Relaxed structures: RaAs2O6

Films of RaAs2O6 with (10-11) faces were cut to different thicknesses. Each has the bulk's composition, and bare surfaces. Indices refer to the conventional cell of the ordered crystal (P-31m). The in-plane lattice was held at the bulk's, and all atoms relaxed.

RaAs2O6 (P-31m), relaxed in PBEsol:
{"group": "P-31m", "cell": {"a": 4.929, "c": 5.989}, "sites": [["As", "2d", "1/3", "2/3", 0.5], ["O", "6k", 0, 0.3892, 0.3237], ["Ra", "1a", 0, 0, 0]]}

RaAs2O6 (P-31m), relaxed in r2SCAN+rVV10:
{"group": "P-31m", "cell": {"a": 4.898, "c": 6.021}, "sites": [["As", "2d", "1/3", "2/3", 0.5], ["O", "6k", 0, 0.3887, 0.3263], ["Ra", "1a", 0, 0, 0]]}

The (10-11) surface of RaAs2O6 (P-31m), 3.5 Å film, relaxed in HSE06:
9
Lattice="4.8947 0 0 -2.4473 7.3747 0 0 0 15.2495" pbc="T T F"
O -1.509 5.946 6.484
O 0.921 6.778 6.642
O -0.028 3.934 7.325
As -0.009 5.598 7.532
Ra 2.447 2.484 7.625
As 2.456 6.745 7.718
O 0.028 1.034 7.925
O 1.526 5.565 8.608
O -0.938 6.397 8.765

The (10-11) surface of RaAs2O6 (P-31m), 3.5 Å film, relaxed in PBEsol:
9
Lattice="4.9285 0 0 -2.4642 7.3543 0 0 0 15.2495" pbc="T T F"
O -1.523 5.907 6.467
O 0.921 6.774 6.628
O -0.029 3.889 7.34
As -0.009 5.572 7.538
Ra 2.464 2.477 7.625
As 2.473 6.736 7.712
O 0.029 1.065 7.91
O 1.543 5.534 8.621
O -0.941 6.401 8.783

The (10-11) surface of RaAs2O6 (P-31m), 3.5 Å film, relaxed in r2SCAN:
9
Lattice="4.9109 0 0 -2.4555 7.3963 0 0 0 15.2495" pbc="T T F"
O -1.521 5.933 6.482
O 0.92 6.784 6.625
O -0.024 3.938 7.358
As -0.007 5.611 7.543
Ra 2.455 2.491 7.625
As 2.463 6.768 7.707
O 0.024 1.044 7.891
O 1.536 5.594 8.625
O -0.935 6.445 8.768

The (10-11) surface of RaAs2O6 (P-31m), 3.5 Å film, relaxed in r2SCAN+rVV10:
9
Lattice="4.8979 0 0 -2.4489 7.3638 0 0 0 15.2495" pbc="T T F"
O -1.517 5.935 6.475
O 0.916 6.784 6.642
O -0.027 3.916 7.312
As -0.009 5.584 7.528
Ra 2.449 2.48 7.625
As 2.458 6.74 7.721
O 0.027 1.045 7.938
O 1.533 5.54 8.608
O -0.932 6.389 8.775

The (10-11) surface of RaAs2O6 (P-31m), 7.0 Å film, relaxed in HSE06:
18
Lattice="4.8947 0 0 -2.4473 7.3747 0 0 0 18.7257" pbc="T T F"
O -0.111 3.942 6.725
O -1.517 6.173 6.867
Ra 2.277 2.462 7.29
O 0.926 6.887 7.41
As -0.034 5.394 7.566
As 2.438 6.396 8.386
O 1.52 4.851 8.451
O 0.568 0.72 8.605
O -0.947 5.5 9.07
O 3.395 1.952 9.655
O 1.879 6.732 10.121
As 0.009 1.055 10.339
O 0.927 2.601 10.274
As 2.481 2.058 11.159
O 1.521 0.565 11.315
Ra 0.17 4.99 11.436
O 3.964 1.279 11.858
O 2.559 3.51 12.001

The (10-11) surface of RaAs2O6 (P-31m), 7.0 Å film, relaxed in PBEsol:
18
Lattice="4.9285 0 0 -2.4642 7.3543 0 0 0 18.7257" pbc="T T F"
O -0.121 3.869 6.734
O -1.543 6.12 6.843
Ra 2.286 2.443 7.31
O 0.918 6.863 7.397
As -0.047 5.344 7.565
As 2.445 6.365 8.382
O 1.516 4.803 8.476
O 0.577 0.723 8.586
O -0.967 5.46 9.087
O 3.432 1.971 9.639
O 1.888 6.708 10.14
O 0.949 2.628 10.25
As 0.02 1.067 10.344
As 2.511 2.087 11.161
O 1.546 0.568 11.328
Ra 0.178 4.988 11.416
O 4.007 1.311 11.883
O 2.585 3.562 11.992

The (10-11) surface of RaAs2O6 (P-31m), 7.0 Å film, relaxed in r2SCAN:
18
Lattice="4.9109 0 0 -2.4555 7.3963 0 0 0 18.7257" pbc="T T F"
O -0.116 3.936 6.732
O -1.539 6.167 6.86
Ra 2.286 2.464 7.285
O 0.913 6.904 7.414
As -0.045 5.395 7.572
As 2.436 6.407 8.39
O 1.513 4.857 8.476
O 0.572 0.716 8.591
O -0.962 5.505 9.082
O 3.418 1.968 9.643
O 1.883 6.758 10.135
O 0.943 2.617 10.25
As 0.02 1.066 10.336
As 2.5 2.078 11.154
O 1.543 0.57 11.312
Ra 0.17 5.009 11.441
O 3.994 1.307 11.866
O 2.571 3.537 11.993

The (10-11) surface of RaAs2O6 (P-31m), 7.0 Å film, relaxed in r2SCAN+rVV10:
18
Lattice="4.8979 0 0 -2.4489 7.3638 0 0 0 18.7257" pbc="T T F"
O -0.115 3.9 6.74
O -1.539 6.127 6.865
Ra 2.286 2.441 7.283
O 0.906 6.871 7.424
As -0.046 5.358 7.58
As 2.427 6.374 8.395
O 1.507 4.824 8.484
O 0.575 0.712 8.591
O -0.963 5.473 9.089
O 3.412 1.968 9.637
O 1.874 6.729 10.135
O 0.942 2.617 10.242
As 0.022 1.067 10.331
As 2.495 2.082 11.146
O 1.543 0.569 11.302
Ra 0.163 5 11.443
O 3.988 1.313 11.861
O 2.564 3.541 11.985

The (10-11) surface of RaAs2O6 (P-31m), 10.4 Å film, relaxed in HSE06:
27
Lattice="4.8947 0 0 -2.4473 7.3747 0 0 0 22.2018" pbc="T T F"
O -0.251 4.17 6.447
O -1.517 6.556 6.716
As -0.074 5.592 7.301
O 0.902 7.113 7.325
Ra 2.501 2.483 7.501
O 1.485 4.984 8.123
As 2.412 6.549 8.24
O 0.511 0.876 8.713
O -1.012 5.552 8.786
O 1.87 6.63 9.992
O 3.386 1.836 10.094
As -0.004 0.886 10.516
O 0.953 2.393 10.881
Ra 0 4.968 11.101
O 1.494 0.168 11.321
As 2.451 1.675 11.686
O 3.956 0.725 12.108
O 3.024 3.306 12.209
O 1.012 4.384 13.416
O 1.936 1.685 13.489
As 2.482 3.386 13.962
O -1.485 4.951 14.078
Ra 4.841 0.078 14.701
O -0.902 2.823 14.877
As 0.074 4.343 14.901
O 1.517 3.38 15.486
O 0.251 5.765 15.755

The (10-11) surface of RaAs2O6 (P-31m), 10.4 Å film, relaxed in r2SCAN:
27
Lattice="4.9109 0 0 -2.4555 7.3963 0 0 0 22.2018" pbc="T T F"
O -0.262 4.17 6.434
O -1.535 6.565 6.695
As -0.083 5.597 7.289
O 0.895 7.135 7.318
Ra 2.512 2.487 7.501
O 1.479 4.989 8.121
As 2.413 6.561 8.23
O 0.514 0.878 8.698
O -1.024 5.559 8.781
O 1.875 6.643 9.995
O 3.396 1.847 10.087
As -0.005 0.888 10.513
O 0.954 2.406 10.877
Ra 0 4.982 11.101
O 1.502 0.162 11.325
As 2.46 1.68 11.689
O 3.971 0.721 12.115
O 3.036 3.322 12.207
O 1.024 4.406 13.42
O 1.941 1.691 13.504
As 2.498 3.403 13.971
O -1.479 4.976 14.081
Ra 4.854 0.081 14.701
O -0.895 2.83 14.884
As 0.083 4.368 14.913
O 1.535 3.4 15.507
O 0.262 5.795 15.768

The (10-11) surface of RaAs2O6 (P-31m), 10.4 Å film, relaxed in r2SCAN+rVV10:
27
Lattice="4.8979 0 0 -2.4489 7.3638 0 0 0 22.2018" pbc="T T F"
O -0.256 4.13 6.447
O -1.537 6.525 6.702
As -0.086 5.559 7.299
O 0.886 7.098 7.333
Ra 2.5 2.47 7.512
O 1.469 4.954 8.14
As 2.402 6.527 8.24
O 0.513 0.874 8.704
O -1.029 5.521 8.789
O 1.866 6.611 10.002
O 3.385 1.836 10.085
As -0.004 0.883 10.515
O 0.952 2.399 10.875
Ra 0 4.96 11.101
O 1.497 0.158 11.327
As 2.453 1.674 11.687
O 3.962 0.721 12.117
O 3.032 3.31 12.2
O 1.029 4.4 13.412
O 1.936 1.683 13.498
As 2.496 3.394 13.962
O -1.469 4.967 14.061
Ra 4.847 0.087 14.69
O -0.886 2.823 14.869
As 0.086 4.362 14.903
O 1.537 3.396 15.5
O 0.256 5.791 15.755

The (10-11) surface of RaAs2O6 (P-31m), 13.9 Å film, relaxed in PBEsol:
36
Lattice="4.9285 0 0 -2.4642 7.3543 0 0 0 25.678" pbc="T T F"
O -0.247 4 6.554
O -1.521 6.404 6.724
O 0.913 7.006 7.312
As -0.065 5.46 7.377
Ra 2.508 2.42 7.485
O 1.509 4.87 8.211
As 2.434 6.461 8.254
O 0.498 0.873 8.646
O -1.001 5.495 8.891
O 3.396 1.935 10.023
O 1.845 6.623 9.989
As -0.023 0.931 10.445
O 0.944 2.466 10.805
Ra 0.084 4.988 11.243
O 1.485 0.201 11.265
As 2.445 1.742 11.63
O 3.956 0.779 12.03
O 2.992 3.397 12.238
O 1.936 1.633 13.44
O 0.972 4.252 13.648
As 2.484 3.289 14.048
Ra 4.844 0.043 14.435
O -1.485 4.83 14.413
O 3.984 2.565 14.873
As 0.023 4.099 15.233
O 1.533 3.096 15.655
O 0.62 5.762 15.689
O -1.463 6.89 16.787
O -0.498 4.158 17.032
As 0.03 5.924 17.424
O 3.42 0.161 17.467
Ra 2.42 2.611 18.193
As 2.53 6.926 18.301
O 1.552 5.379 18.366
O -0.943 5.982 18.954
O 0.247 1.031 19.124

The (10-11) surface of RaAs2O6 (P-31m), 13.9 Å film, relaxed in r2SCAN:
36
Lattice="4.9109 0 0 -2.4555 7.3963 0 0 0 25.678" pbc="T T F"
O -0.228 4.117 6.542
O -1.518 6.49 6.738
O 0.91 7.088 7.327
As -0.061 5.56 7.378
Ra 2.488 2.489 7.456
O 1.507 4.968 8.207
As 2.426 6.548 8.261
O 0.502 0.905 8.655
O -0.993 5.59 8.88
O 3.389 1.963 10.029
O 1.843 6.715 9.987
As -0.017 0.97 10.444
O 0.946 2.49 10.813
Ra 0.087 5.036 11.246
O 1.485 0.243 11.254
As 2.442 1.77 11.626
O 3.95 0.818 12.018
O 2.981 3.409 12.252
O 1.93 1.651 13.426
O 0.961 4.242 13.66
As 2.469 3.29 14.052
Ra 4.824 0.023 14.432
O -1.485 4.817 14.424
O 3.965 2.569 14.865
As 0.017 4.09 15.234
O 1.522 3.097 15.649
O 0.613 5.741 15.691
O -1.463 6.866 16.798
O -0.502 4.154 17.023
As 0.03 5.908 17.417
O 3.404 0.092 17.471
Ra 2.423 2.571 18.222
As 2.517 6.896 18.3
O 1.546 5.367 18.351
O -0.937 5.965 18.94
O 0.228 0.943 19.136
